Relaxed crystal structures

Fe6Ge2Si (P-62m), relaxed in r2SCAN:
{"group": "P-62m", "cell": {"a": 6.446, "c": 3.04}, "sites": [["Fe", "3f", 0.262, 0, 0], ["Fe", "3g", 0.6151, 0, 0.5], ["Ge", "2c", "1/3", "2/3", 0], ["Si", "1b", 0, 0, 0.5]]}

Zr2Fe3Ge (P63/mmc), relaxed in r2SCAN:
{"group": "P6_3/mmc", "cell": {"a": 5.016, "c": 8.312}, "sites": [["Zr", "4f", "1/3", "2/3", 0.0646], ["Fe", "6h", 0.8286, 0.6572, 0.25], ["Ge", "2a", 0, 0, 0]]}

Fe5Ge (P4/mmm), relaxed in r2SCAN:
{"group": "P4/mmm", "cell": {"a": 3.021, "c": 7.985}, "sites": [["Ge", "1a", 0, 0, 0], ["Fe", "2h", 0.5, 0.5, 0.1681], ["Fe", "2g", 0, 0, 0.3303], ["Fe", "1d", 0.5, 0.5, 0.5]]}
